Relaxed structures from a DFT study of acetic acid adsorbed on bare Cu2O(111)

They can include metastable forms and reference structures, such as a clean host or a free molecule. Learned potentials proposed many of the starting structures, and made any amorphous part.

A slab (2 C, 64 Cu, 4 H and 34 O atoms), relaxed in r2SCAN+rVV10 with the first 48 atoms held:
104
Lattice="11.9648 0 0 -5.9824 10.3618 0 0 0 30" pbc="T T F"
O 3.5 1.739 5
O 9.482 1.739 5
O 0.509 6.92 5
O 6.491 6.92 5
Cu -1.04 2.603 5.627
Cu 4.942 2.603 5.627
Cu -4.031 7.784 5.627
Cu 1.951 7.784 5.627
Cu 3.378 0.077 5.687
Cu 9.361 0.077 5.687
Cu 2.124 2.662 5.716
Cu 8.107 2.662 5.716
Cu 0.387 5.258 5.687
Cu 6.369 5.258 5.687
Cu -0.867 7.843 5.716
Cu 5.116 7.843 5.716
O 0.505 3.472 6.111
O 6.487 3.472 6.111
O -2.486 8.653 6.111
O 3.496 8.653 6.111
Cu -2.011 4.684 6.224
Cu 3.971 4.684 6.224
Cu -5.002 9.865 6.224
Cu 0.98 9.865 6.224
O -0.15 0.395 7.472
O 5.833 0.395 7.472
O -3.141 5.576 7.472
O 2.841 5.576 7.472
Cu 0.05 3.676 7.914
Cu 6.032 3.676 7.914
Cu -2.941 8.857 7.914
Cu 3.041 8.857 7.914
Cu 1.334 1.229 8.211
Cu 4.325 1.218 8.158
Cu 7.316 1.229 8.211
Cu 10.307 1.218 8.158
Cu -1.658 6.41 8.211
Cu 1.334 6.399 8.158
Cu 4.325 6.41 8.211
Cu 7.316 6.399 8.158
Cu 2.772 3.872 8.253
Cu 8.754 3.872 8.253
Cu -0.219 9.053 8.253
Cu 5.763 9.053 8.253
O 2.842 2.11 8.836
O 8.824 2.11 8.836
O -0.149 7.291 8.836
O 5.833 7.291 8.836
O 5.805 3.931 9.737
O 2.659 8.865 9.733
O -3.204 9.104 9.74
O -0.227 3.726 9.751
Cu -1.69 4.729 10.289
Cu -4.794 9.857 10.33
Cu 1.246 9.903 10.327
Cu -0.301 1.989 10.399
Cu 5.823 2.22 10.446
Cu 7.3 4.824 10.378
Cu 2.718 7.155 10.443
Cu -3.153 7.392 10.443
Cu 4.157 9.684 10.446
Cu -1.703 9.991 10.371
Cu 1.265 4.559 10.471
Cu 4.288 4.694 10.476
Cu 8.768 1.836 10.664
Cu 2.947 2.142 10.671
Cu -0.264 7.017 10.652
Cu 5.913 7.32 10.665
O 5.785 0.48 11.044
O -3.139 5.652 11.034
O 11.599 0.256 11.055
O 2.737 5.447 11.168
Cu 9.077 4.414 12.446
O 8.705 1.476 12.496
O 3.077 2.176 12.517
O -0.421 6.671 12.472
O 6.008 7.407 12.503
Cu -0.024 9.658 12.5
Cu 0.695 0.377 12.616
Cu 4.252 7.93 12.718
Cu 4.638 3.118 12.796
Cu 6.075 5.579 12.788
Cu 1.361 2.713 12.922
Cu 7.403 2.733 12.859
Cu -0.405 4.87 12.889
Cu 1.12 7.569 12.915
Cu -1.685 7.943 12.895
Cu -4.429 8.374 12.875
Cu 2.528 10.051 12.899
Cu 3.082 0.385 12.958
Cu 10.255 2.376 12.966
Cu 2.96 5.446 12.995
O 6.15 3.89 13.415
O 2.649 8.341 13.537
O -0.238 3.209 13.585
O -2.911 9.061 13.585
O 3.067 5.29 14.837
H 2.844 7.754 14.833
C 3.135 6.054 15.821
O 3.007 7.338 15.788
H 2.966 4.482 17.24
C 3.417 5.469 17.164
H 4.499 5.35 17.258
H 3.069 6.126 17.956

A slab (2 C, 64 Cu, 4 H and 34 O atoms), relaxed in r2SCAN+rVV10 with the first 48 atoms held:
104
Lattice="11.9648 0 0 -5.9824 10.3618 0 0 0 30" pbc="T T F"
O 3.5 1.739 5
O 9.482 1.739 5
O 0.509 6.92 5
O 6.491 6.92 5
Cu -1.04 2.603 5.627
Cu 4.942 2.603 5.627
Cu -4.031 7.784 5.627
Cu 1.951 7.784 5.627
Cu 3.378 0.077 5.687
Cu 9.361 0.077 5.687
Cu 2.124 2.662 5.716
Cu 8.107 2.662 5.716
Cu 0.387 5.258 5.687
Cu 6.369 5.258 5.687
Cu -0.867 7.843 5.716
Cu 5.116 7.843 5.716
O 0.505 3.472 6.111
O 6.487 3.472 6.111
O -2.486 8.653 6.111
O 3.496 8.653 6.111
Cu -2.011 4.684 6.224
Cu 3.971 4.684 6.224
Cu -5.002 9.865 6.224
Cu 0.98 9.865 6.224
O -0.15 0.395 7.472
O 5.833 0.395 7.472
O -3.141 5.576 7.472
O 2.841 5.576 7.472
Cu 0.05 3.676 7.914
Cu 6.032 3.676 7.914
Cu -2.941 8.857 7.914
Cu 3.041 8.857 7.914
Cu 1.334 1.229 8.211
Cu 4.325 1.218 8.158
Cu 7.316 1.229 8.211
Cu 10.307 1.218 8.158
Cu -1.658 6.41 8.211
Cu 1.334 6.399 8.158
Cu 4.325 6.41 8.211
Cu 7.316 6.399 8.158
Cu 2.772 3.872 8.253
Cu 8.754 3.872 8.253
Cu -0.219 9.053 8.253
Cu 5.763 9.053 8.253
O 2.842 2.11 8.836
O 8.824 2.11 8.836
O -0.149 7.291 8.836
O 5.833 7.291 8.836
O -0.184 3.907 9.742
O -3.303 8.86 9.734
O 2.765 9.073 9.742
O 5.764 3.757 9.75
Cu 4.284 4.742 10.283
Cu -4.719 9.909 10.309
Cu 1.189 9.87 10.322
Cu 5.701 2.02 10.397
Cu -0.173 2.188 10.431
Cu 1.307 4.794 10.394
Cu 2.819 7.362 10.45
Cu -1.817 9.714 10.435
Cu 4.273 9.956 10.365
Cu 7.267 4.561 10.482
Cu -1.701 4.681 10.469
Cu -3.253 7.155 10.475
Cu 2.767 1.861 10.665
Cu 8.886 2.049 10.667
Cu 5.781 6.997 10.66
Cu -0.118 7.352 10.664
O 5.624 0.291 11.05
O -0.206 0.453 11.034
O 2.819 5.627 11.061
O 8.736 5.439 11.198
Cu 5.975 9.559 12.436
O 2.679 1.544 12.499
O 9.015 1.979 12.507
Cu 3.169 4.408 12.463
O 5.679 6.582 12.477
O -0.049 7.426 12.501
Cu 6.634 0.214 12.654
Cu -1.424 3.001 12.678
Cu -0.014 5.591 12.704
Cu -1.787 7.952 12.831
Cu 9.044 0.188 12.948
Cu 7.321 2.57 12.929
Cu 1.37 2.78 12.871
Cu 5.635 4.792 12.921
Cu 4.359 7.801 12.897
Cu 1.539 8.267 12.901
Cu -3.476 10.104 12.883
Cu 4.257 2.361 12.996
Cu -2.785 5.294 12.99
Cu 7.168 7.552 12.972
O 0.026 3.889 13.401
O 5.756 3.131 13.623
O -3.364 8.441 13.571
O 3.094 8.87 13.595
H -0.463 4.128 14.683
O -2.734 5.174 14.84
O -0.824 4.306 15.679
C -1.993 4.832 15.785
C -2.496 5.03 17.178
H 8.618 4.364 17.336
H -2.864 6.05 17.284
H -1.724 4.819 17.911

A slab (2 C, 64 Cu, 4 H and 34 O atoms), relaxed in r2SCAN+rVV10 with the first 48 atoms held:
104
Lattice="11.9648 0 0 -5.9824 10.3618 0 0 0 30" pbc="T T F"
O 3.5 1.739 5
O 9.482 1.739 5
O 0.509 6.92 5
O 6.491 6.92 5
Cu -1.04 2.603 5.627
Cu 4.942 2.603 5.627
Cu -4.031 7.784 5.627
Cu 1.951 7.784 5.627
Cu 3.378 0.077 5.687
Cu 9.361 0.077 5.687
Cu 2.124 2.662 5.716
Cu 8.107 2.662 5.716
Cu 0.387 5.258 5.687
Cu 6.369 5.258 5.687
Cu -0.867 7.843 5.716
Cu 5.116 7.843 5.716
O 0.505 3.472 6.111
O 6.487 3.472 6.111
O -2.486 8.653 6.111
O 3.496 8.653 6.111
Cu -2.011 4.684 6.224
Cu 3.971 4.684 6.224
Cu -5.002 9.865 6.224
Cu 0.98 9.865 6.224
O -0.15 0.395 7.472
O 5.833 0.395 7.472
O -3.141 5.576 7.472
O 2.841 5.576 7.472
Cu 0.05 3.676 7.914
Cu 6.032 3.676 7.914
Cu -2.941 8.857 7.914
Cu 3.041 8.857 7.914
Cu 1.334 1.229 8.211
Cu 4.325 1.218 8.158
Cu 7.316 1.229 8.211
Cu 10.307 1.218 8.158
Cu -1.658 6.41 8.211
Cu 1.334 6.399 8.158
Cu 4.325 6.41 8.211
Cu 7.316 6.399 8.158
Cu 2.772 3.872 8.253
Cu 8.754 3.872 8.253
Cu -0.219 9.053 8.253
Cu 5.763 9.053 8.253
O 2.842 2.11 8.836
O 8.824 2.11 8.836
O -0.149 7.291 8.836
O 5.833 7.291 8.836
O 5.709 3.918 9.732
O -3.255 8.919 9.746
O 2.676 9.105 9.718
O -0.162 3.685 9.758
Cu 1.278 4.71 10.323
Cu 7.308 4.674 10.309
Cu -1.768 9.903 10.276
Cu -0.192 1.969 10.449
Cu 5.689 2.209 10.442
Cu 4.226 4.816 10.379
Cu -3.153 7.184 10.391
Cu 2.694 7.4 10.439
Cu 1.205 10.012 10.387
Cu -1.645 4.522 10.461
Cu -4.735 9.755 10.475
Cu 4.203 9.86 10.457
Cu 2.838 1.844 10.656
Cu 8.635 2.137 10.658
Cu -0.207 7.024 10.665
Cu 5.626 7.309 10.665
O 5.658 0.471 11.035
O -3.113 5.452 11.046
O 2.716 5.662 11.043
O 11.728 0.259 11.165
Cu -0.584 9.601 12.449
O 2.931 1.493 12.479
O 8.468 2.232 12.492
Cu 2.545 4.485 12.504
O -0.204 6.669 12.498
O 5.412 7.351 12.505
Cu 7.783 5.556 12.6
Cu 10.222 2.756 12.726
Cu 8.409 0.405 12.788
Cu 3.857 8.301 12.791
Cu 1.39 2.396 12.909
Cu 4.197 2.763 12.906
Cu 6.94 3.194 12.871
Cu -0.012 4.883 12.9
Cu 1.098 7.927 12.868
Cu 7.127 7.895 12.917
Cu -3.067 10.052 12.886
Cu 11.506 0.272 12.993
Cu 5.404 5.563 12.958
Cu -1.758 7.563 12.959
O 2.354 9.081 13.421
O -0.136 3.172 13.534
O 5.426 3.88 13.592
O -3.236 8.389 13.576
O 11.407 0.127 14.836
H -0.325 2.588 14.831
C 11.359 0.889 15.822
O -0.483 2.173 15.788
H 4.303 9.994 17.141
C 11.154 0.29 17.174
H 6.036 10.031 17.413
H 11.029 1.057 17.931

A slab (2 C, 64 Cu, 4 H and 34 O atoms), relaxed in r2SCAN+rVV10 with the first 48 atoms held:
104
Lattice="11.9648 0 0 -5.9824 10.3618 0 0 0 30" pbc="T T F"
O 3.5 1.739 5
O 9.482 1.739 5
O 0.509 6.92 5
O 6.491 6.92 5
Cu -1.04 2.603 5.627
Cu 4.942 2.603 5.627
Cu -4.031 7.784 5.627
Cu 1.951 7.784 5.627
Cu 3.378 0.077 5.687
Cu 9.361 0.077 5.687
Cu 2.124 2.662 5.716
Cu 8.107 2.662 5.716
Cu 0.387 5.258 5.687
Cu 6.369 5.258 5.687
Cu -0.867 7.843 5.716
Cu 5.116 7.843 5.716
O 0.505 3.472 6.111
O 6.487 3.472 6.111
O -2.486 8.653 6.111
O 3.496 8.653 6.111
Cu -2.011 4.684 6.224
Cu 3.971 4.684 6.224
Cu -5.002 9.865 6.224
Cu 0.98 9.865 6.224
O -0.15 0.395 7.472
O 5.833 0.395 7.472
O -3.141 5.576 7.472
O 2.841 5.576 7.472
Cu 0.05 3.676 7.914
Cu 6.032 3.676 7.914
Cu -2.941 8.857 7.914
Cu 3.041 8.857 7.914
Cu 1.334 1.229 8.211
Cu 4.325 1.218 8.158
Cu 7.316 1.229 8.211
Cu 10.307 1.218 8.158
Cu -1.658 6.41 8.211
Cu 1.334 6.399 8.158
Cu 4.325 6.41 8.211
Cu 7.316 6.399 8.158
Cu 2.772 3.872 8.253
Cu 8.754 3.872 8.253
Cu -0.219 9.053 8.253
Cu 5.763 9.053 8.253
O 2.842 2.11 8.836
O 8.824 2.11 8.836
O -0.149 7.291 8.836
O 5.833 7.291 8.836
O 5.806 3.929 9.738
O 2.659 8.866 9.733
O -3.204 9.104 9.74
O -0.228 3.725 9.751
Cu -1.69 4.73 10.29
Cu -4.794 9.857 10.33
Cu 1.246 9.903 10.327
Cu -0.302 1.988 10.399
Cu 5.823 2.219 10.447
Cu 7.301 4.824 10.378
Cu 2.718 7.156 10.443
Cu -3.153 7.392 10.443
Cu 4.157 9.683 10.447
Cu -1.703 9.99 10.372
Cu 1.264 4.559 10.469
Cu 4.288 4.693 10.475
Cu 8.768 1.835 10.664
Cu 2.948 2.141 10.671
Cu -0.263 7.018 10.652
Cu 5.913 7.319 10.665
O 5.785 0.479 11.046
O -3.139 5.652 11.034
O 11.599 0.256 11.056
O 2.737 5.447 11.164
Cu 9.076 4.412 12.445
O 8.706 1.473 12.495
O 3.078 2.176 12.517
O -0.42 6.672 12.472
O 6.009 7.404 12.503
Cu -0.022 9.658 12.502
Cu 0.695 0.376 12.616
Cu 4.253 7.926 12.716
Cu 4.639 3.117 12.797
Cu 6.076 5.576 12.789
Cu 1.361 2.713 12.921
Cu 7.404 2.73 12.86
Cu -0.405 4.87 12.887
Cu 1.121 7.568 12.918
Cu -1.685 7.944 12.894
Cu -4.429 8.373 12.874
Cu 2.529 10.048 12.9
Cu 3.082 0.385 12.958
Cu 10.255 2.375 12.963
Cu 2.954 5.441 12.992
O 6.152 3.887 13.416
O 2.651 8.338 13.541
O -0.239 3.209 13.583
O -2.912 9.061 13.585
O 3.061 5.282 14.833
H 2.858 7.747 14.834
C 3.146 6.044 15.817
O 3.033 7.329 15.786
H 2.929 4.49 17.248
H 4.505 5.271 17.221
C 3.429 5.452 17.157
H 3.138 6.128 17.955

A slab (2 C, 64 Cu, 4 H and 34 O atoms), relaxed in r2SCAN+rVV10 with the first 48 atoms held:
104
Lattice="11.9648 0 0 -5.9824 10.3618 0 0 0 30" pbc="T T F"
O 3.5 1.739 5
O 9.482 1.739 5
O 0.509 6.92 5
O 6.491 6.92 5
Cu -1.04 2.603 5.627
Cu 4.942 2.603 5.627
Cu -4.031 7.784 5.627
Cu 1.951 7.784 5.627
Cu 3.378 0.077 5.687
Cu 9.361 0.077 5.687
Cu 2.124 2.662 5.716
Cu 8.107 2.662 5.716
Cu 0.387 5.258 5.687
Cu 6.369 5.258 5.687
Cu -0.867 7.843 5.716
Cu 5.116 7.843 5.716
O 0.505 3.472 6.111
O 6.487 3.472 6.111
O -2.486 8.653 6.111
O 3.496 8.653 6.111
Cu -2.011 4.684 6.224
Cu 3.971 4.684 6.224
Cu -5.002 9.865 6.224
Cu 0.98 9.865 6.224
O -0.15 0.395 7.472
O 5.833 0.395 7.472
O -3.141 5.576 7.472
O 2.841 5.576 7.472
Cu 0.05 3.676 7.914
Cu 6.032 3.676 7.914
Cu -2.941 8.857 7.914
Cu 3.041 8.857 7.914
Cu 1.334 1.229 8.211
Cu 4.325 1.218 8.158
Cu 7.316 1.229 8.211
Cu 10.307 1.218 8.158
Cu -1.658 6.41 8.211
Cu 1.334 6.399 8.158
Cu 4.325 6.41 8.211
Cu 7.316 6.399 8.158
Cu 2.772 3.872 8.253
Cu 8.754 3.872 8.253
Cu -0.219 9.053 8.253
Cu 5.763 9.053 8.253
O 2.842 2.11 8.836
O 8.824 2.11 8.836
O -0.149 7.291 8.836
O 5.833 7.291 8.836
O -0.332 3.683 9.733
O 5.768 3.923 9.74
O -3.168 9.111 9.737
O 2.766 8.907 9.752
Cu -1.745 4.721 10.327
Cu 4.178 4.676 10.33
Cu 1.302 9.91 10.29
Cu -0.273 1.973 10.444
Cu 5.819 2.211 10.443
Cu 1.165 4.502 10.446
Cu 7.27 4.809 10.371
Cu 2.69 7.17 10.399
Cu -3.151 7.4 10.446
Cu -1.673 10.005 10.378
Cu 4.258 9.74 10.472
Cu -4.685 9.875 10.477
Cu 8.709 1.837 10.652
Cu 2.921 2.139 10.666
Cu -0.205 7.017 10.664
Cu 5.938 7.323 10.671
O 5.835 0.471 11.033
O -3.189 5.66 11.043
O 2.624 5.438 11.055
O 11.712 0.266 11.17
Cu 0.101 9.593 12.445
O 8.551 1.491 12.472
O 3.016 2.224 12.503
Cu 8.948 4.479 12.501
O -0.267 6.655 12.495
O 6.067 7.356 12.517
Cu 3.685 5.558 12.616
Cu 1.261 2.745 12.722
Cu 3.082 0.395 12.788
Cu -4.336 8.297 12.795
Cu 10.092 2.388 12.912
Cu 7.287 2.763 12.895
Cu 4.542 3.193 12.875
Cu -0.464 4.869 12.899
Cu -1.57 7.911 12.858
Cu 4.351 7.894 12.923
Cu 2.584 10.051 12.888
Cu -0.034 0.264 12.998
Cu 6.071 5.565 12.959
Cu 1.282 7.557 12.965
O -2.823 9.068 13.412
O -0.343 3.159 13.538
O 6.06 3.88 13.586
O 2.752 8.392 13.586
O 0.058 0.106 14.841
H -0.168 2.571 14.834
C 0.078 0.867 15.829
O -0.03 2.153 15.793
H -5.317 9.657 17.137
C 0.205 0.277 17.194
H 11.165 0.168 17.61
H 0.765 0.943 17.846

A slab (2 C, 64 Cu, 4 H and 34 O atoms), relaxed in r2SCAN+rVV10 with the first 48 atoms held:
104
Lattice="11.9648 0 0 -5.9824 10.3618 0 0 0 30" pbc="T T F"
O 3.5 1.739 5
O 9.482 1.739 5
O 0.509 6.92 5
O 6.491 6.92 5
Cu -1.04 2.603 5.627
Cu 4.942 2.603 5.627
Cu -4.031 7.784 5.627
Cu 1.951 7.784 5.627
Cu 3.378 0.077 5.687
Cu 9.361 0.077 5.687
Cu 2.124 2.662 5.716
Cu 8.107 2.662 5.716
Cu 0.387 5.258 5.687
Cu 6.369 5.258 5.687
Cu -0.867 7.843 5.716
Cu 5.116 7.843 5.716
O 0.505 3.472 6.111
O 6.487 3.472 6.111
O -2.486 8.653 6.111
O 3.496 8.653 6.111
Cu -2.011 4.684 6.224
Cu 3.971 4.684 6.224
Cu -5.002 9.865 6.224
Cu 0.98 9.865 6.224
O -0.15 0.395 7.472
O 5.833 0.395 7.472
O -3.141 5.576 7.472
O 2.841 5.576 7.472
Cu 0.05 3.676 7.914
Cu 6.032 3.676 7.914
Cu -2.941 8.857 7.914
Cu 3.041 8.857 7.914
Cu 1.334 1.229 8.211
Cu 4.325 1.218 8.158
Cu 7.316 1.229 8.211
Cu 10.307 1.218 8.158
Cu -1.658 6.41 8.211
Cu 1.334 6.399 8.158
Cu 4.325 6.41 8.211
Cu 7.316 6.399 8.158
Cu 2.772 3.872 8.253
Cu 8.754 3.872 8.253
Cu -0.219 9.053 8.253
Cu 5.763 9.053 8.253
O 2.842 2.11 8.836
O 8.824 2.11 8.836
O -0.149 7.291 8.836
O 5.833 7.291 8.836
O 5.798 3.908 9.742
O 2.679 8.859 9.735
O -3.216 9.074 9.742
O -0.218 3.757 9.75
Cu -1.698 4.742 10.282
Cu -4.793 9.87 10.321
Cu 1.264 9.909 10.309
Cu -0.282 2.02 10.396
Cu 5.81 2.189 10.431
Cu 7.29 4.795 10.393
Cu -3.162 7.363 10.449
Cu 4.166 9.713 10.435
Cu -1.709 9.956 10.365
Cu 1.285 4.562 10.483
Cu 4.281 4.682 10.47
Cu 2.73 7.155 10.476
Cu 8.751 1.861 10.665
Cu 2.906 2.051 10.667
Cu -0.201 6.999 10.66
Cu 5.864 7.354 10.664
O 11.607 0.291 11.049
O 5.777 0.454 11.034
O -3.163 5.627 11.059
O 2.754 5.44 11.2
Cu -0.006 9.562 12.438
O 8.665 1.544 12.499
O 3.035 1.983 12.507
Cu 9.152 4.41 12.463
O -0.304 6.586 12.477
O 5.935 7.429 12.5
Cu 0.654 0.22 12.652
Cu 4.563 3.003 12.68
Cu 5.971 5.593 12.7
Cu 4.196 7.952 12.831
Cu 3.064 0.192 12.949
Cu 1.341 2.575 12.929
Cu 7.356 2.781 12.869
Cu -0.347 4.796 12.92
Cu -1.624 7.805 12.897
Cu -4.442 8.271 12.901
Cu 2.509 10.105 12.884
Cu 10.242 2.364 12.995
Cu 3.202 5.296 12.991
Cu 1.185 7.554 12.972
O 6.013 3.892 13.398
O -0.224 3.134 13.622
O 2.619 8.442 13.572
O -2.888 8.875 13.596
H 5.529 4.14 14.688
O 3.258 5.175 14.842
O 5.177 4.328 15.682
C 4.007 4.855 15.787
C 3.532 5.111 17.18
H 2.508 4.754 17.284
H 3.514 6.191 17.341
H 4.183 4.644 17.913

A slab (2 C, 64 Cu, 4 H and 34 O atoms), relaxed in r2SCAN+rVV10 with the first 48 atoms held:
104
Lattice="11.9648 0 0 -5.9824 10.3618 0 0 0 30" pbc="T T F"
O 3.5 1.739 5
O 9.482 1.739 5
O 0.509 6.92 5
O 6.491 6.92 5
Cu -1.04 2.603 5.627
Cu 4.942 2.603 5.627
Cu -4.031 7.784 5.627
Cu 1.951 7.784 5.627
Cu 3.378 0.077 5.687
Cu 9.361 0.077 5.687
Cu 2.124 2.662 5.716
Cu 8.107 2.662 5.716
Cu 0.387 5.258 5.687
Cu 6.369 5.258 5.687
Cu -0.867 7.843 5.716
Cu 5.116 7.843 5.716
O 0.505 3.472 6.111
O 6.487 3.472 6.111
O -2.486 8.653 6.111
O 3.496 8.653 6.111
Cu -2.011 4.684 6.224
Cu 3.971 4.684 6.224
Cu -5.002 9.865 6.224
Cu 0.98 9.865 6.224
O -0.15 0.395 7.472
O 5.833 0.395 7.472
O -3.141 5.576 7.472
O 2.841 5.576 7.472
Cu 0.05 3.676 7.914
Cu 6.032 3.676 7.914
Cu -2.941 8.857 7.914
Cu 3.041 8.857 7.914
Cu 1.334 1.229 8.211
Cu 4.325 1.218 8.158
Cu 7.316 1.229 8.211
Cu 10.307 1.218 8.158
Cu -1.658 6.41 8.211
Cu 1.334 6.399 8.158
Cu 4.325 6.41 8.211
Cu 7.316 6.399 8.158
Cu 2.772 3.872 8.253
Cu 8.754 3.872 8.253
Cu -0.219 9.053 8.253
Cu 5.763 9.053 8.253
O 2.842 2.11 8.836
O 8.824 2.11 8.836
O -0.149 7.291 8.836
O 5.833 7.291 8.836
O 5.797 3.909 9.742
O 2.679 8.86 9.734
O -3.217 9.075 9.741
O -0.219 3.757 9.75
Cu -1.698 4.742 10.283
Cu -4.794 9.871 10.322
Cu 1.264 9.909 10.309
Cu -0.282 2.02 10.397
Cu 5.809 2.191 10.431
Cu 7.29 4.796 10.393
Cu -3.163 7.365 10.449
Cu 4.165 9.714 10.435
Cu -1.709 9.957 10.365
Cu 1.284 4.562 10.483
Cu 4.281 4.683 10.469
Cu 2.729 7.155 10.475
Cu 8.749 1.862 10.665
Cu 2.906 2.053 10.667
Cu -0.202 6.999 10.66
Cu 5.865 7.355 10.664
O 11.606 0.292 11.05
O 5.777 0.455 11.033
O -3.163 5.629 11.058
O 2.753 5.439 11.199
Cu -0.008 9.565 12.439
O 8.66 1.548 12.499
O 3.034 1.986 12.508
Cu 9.149 4.414 12.465
O -0.305 6.588 12.477
O 5.935 7.431 12.5
Cu 0.654 0.221 12.652
Cu 4.561 3.006 12.682
Cu 5.972 5.595 12.702
Cu 4.196 7.955 12.829
Cu 3.063 0.195 12.95
Cu 1.34 2.577 12.928
Cu 7.352 2.786 12.869
Cu -0.348 4.797 12.919
Cu -1.625 7.807 12.898
Cu -4.442 8.272 12.902
Cu 2.506 10.108 12.882
Cu 10.239 2.366 12.994
Cu 3.202 5.303 12.991
Cu 1.184 7.557 12.97
O 6.01 3.894 13.4
O -0.227 3.135 13.619
O 2.619 8.444 13.568
O -2.889 8.877 13.597
H 5.518 4.146 14.697
O 3.254 5.194 14.844
O 5.167 4.335 15.687
C 4.001 4.874 15.79
C 3.551 5.146 17.188
H 2.476 5.293 17.218
H 4.043 6.061 17.527
H 3.861 4.341 17.851

A slab (64 Cu and 32 O atoms), relaxed in r2SCAN+rVV10 with the first 48 atoms held:
96
Lattice="11.9648 0 0 -5.9824 10.3618 0 0 0 26" pbc="T T F"
O 3.5 1.739 5
O 9.482 1.739 5
O 0.509 6.92 5
O 6.491 6.92 5
Cu -1.04 2.603 5.627
Cu 4.942 2.603 5.627
Cu -4.031 7.784 5.627
Cu 1.951 7.784 5.627
Cu 3.378 0.077 5.687
Cu 9.361 0.077 5.687
Cu 2.124 2.662 5.716
Cu 8.107 2.662 5.716
Cu 0.387 5.258 5.687
Cu 6.369 5.258 5.687
Cu -0.867 7.843 5.716
Cu 5.116 7.843 5.716
O 0.505 3.472 6.111
O 6.487 3.472 6.111
O -2.486 8.653 6.111
O 3.496 8.653 6.111
Cu -2.011 4.684 6.224
Cu 3.971 4.684 6.224
Cu -5.002 9.865 6.224
Cu 0.98 9.865 6.224
O -0.15 0.395 7.472
O 5.833 0.395 7.472
O -3.141 5.576 7.472
O 2.841 5.576 7.472
Cu 0.05 3.676 7.914
Cu 6.032 3.676 7.914
Cu -2.941 8.857 7.914
Cu 3.041 8.857 7.914
Cu 1.334 1.229 8.211
Cu 4.325 1.218 8.158
Cu 7.316 1.229 8.211
Cu 10.307 1.218 8.158
Cu -1.658 6.41 8.211
Cu 1.334 6.399 8.158
Cu 4.325 6.41 8.211
Cu 7.316 6.399 8.158
Cu 2.772 3.872 8.253
Cu 8.754 3.872 8.253
Cu -0.219 9.053 8.253
Cu 5.763 9.053 8.253
O 2.842 2.11 8.836
O 8.824 2.11 8.836
O -0.149 7.291 8.836
O 5.833 7.291 8.836
O -0.29 3.713 9.738
O 5.824 3.947 9.741
O 2.702 8.893 9.739
O -3.15 9.129 9.74
Cu 4.219 4.681 10.313
Cu -1.714 4.76 10.304
Cu -4.755 9.861 10.313
Cu 1.278 9.941 10.304
Cu -0.31 1.981 10.4
Cu 1.21 4.537 10.444
Cu 7.319 4.838 10.388
Cu 2.682 7.161 10.401
Cu 4.202 9.718 10.444
Cu -1.655 10.019 10.388
Cu 5.868 2.242 10.457
Cu -3.106 7.423 10.456
Cu 8.791 1.863 10.665
Cu 3.006 2.198 10.671
Cu -0.183 7.043 10.665
Cu 5.997 7.379 10.671
O 11.656 0.257 11.079
O 5.824 0.511 11.073
O 2.683 5.437 11.08
O -3.149 5.692 11.073
O 8.75 1.567 12.504
O 3.214 2.342 12.514
Cu 9.184 4.535 12.527
O -0.225 6.746 12.503
O 6.203 7.524 12.514
Cu 0.208 9.715 12.527
Cu 0.854 0.476 12.56
Cu 3.843 5.654 12.562
Cu 3.231 0.541 12.936
Cu 10.316 2.452 12.936
Cu 1.467 2.804 12.884
Cu 7.476 2.849 12.876
Cu 4.743 3.313 12.879
Cu -0.303 4.938 12.872
Cu 6.221 5.723 12.936
Cu 1.341 7.633 12.936
Cu -1.5 8.028 12.876
Cu 4.455 7.984 12.884
Cu -4.232 8.495 12.878
Cu 2.687 10.12 12.871
O -0.153 3.259 13.527
O 6.275 4.024 13.524
O 2.835 8.441 13.525
O -2.7 9.203 13.525
